Relaxed crystal structures

PrNiIn (C2/m), no spin, relaxed in r2SCAN:
{"group": "C2/m", "cell": {"a": 11.998, "b": 4.398, "c": 5.204, "beta": 101.5}, "sites": [["Pr", "4i", 0.1288, 0, 0.3108], ["Ni", "4i", 0.2144, 0, 0.8632], ["In", "4i", 0.4104, 0, 0.2033]]}

LaNiIn (C2/m), relaxed in r2SCAN:
{"group": "C2/m", "cell": {"a": 11.88, "b": 4.552, "c": 5.167, "beta": 101.24}, "sites": [["La", "4i", 0.1299, 0, 0.3126], ["Ni", "4i", 0.2059, 0, 0.865], ["In", "4i", 0.4112, 0, 0.1967]]}

LaNiAl (C2/m), relaxed in r2SCAN:
{"group": "C2/m", "cell": {"a": 11.401, "b": 4.346, "c": 5.155, "beta": 101.12}, "sites": [["La", "4i", 0.1217, 0, 0.3251], ["Ni", "4i", 0.2019, 0, 0.8755], ["Al", "4i", 0.4029, 0, 0.167]]}

CeNiGa (P-62m), relaxed in PBEsol:
{"group": "P-62m", "cell": {"a": 6.765, "c": 3.963}, "sites": [["Ce", "3f", 0.4222, 0, 0], ["Ni", "1a", 0, 0, 0], ["Ni", "2d", "1/3", "2/3", 0.5], ["Ga", "3g", 0.7635, 0, 0.5]]}

NdNiAl (Pnma), relaxed in PBEsol:
{"group": "Pnma", "cell": {"a": 6.883, "b": 4.315, "c": 7.567}, "sites": [["Nd", "4c", 0.0464, 0.25, 0.6699], ["Ni", "4c", 0.2831, 0.25, 0.3761], ["Al", "4c", 0.1335, 0.25, 0.0619]]}

NdNiAl (P-62m), relaxed in PBEsol:
{"group": "P-62m", "cell": {"a": 6.954, "c": 4.025}, "sites": [["Nd", "3f", 0.42, 0, 0], ["Ni", "1a", 0, 0, 0], ["Ni", "2d", "1/3", "2/3", 0.5], ["Al", "3g", 0.771, 0, 0.5]]}
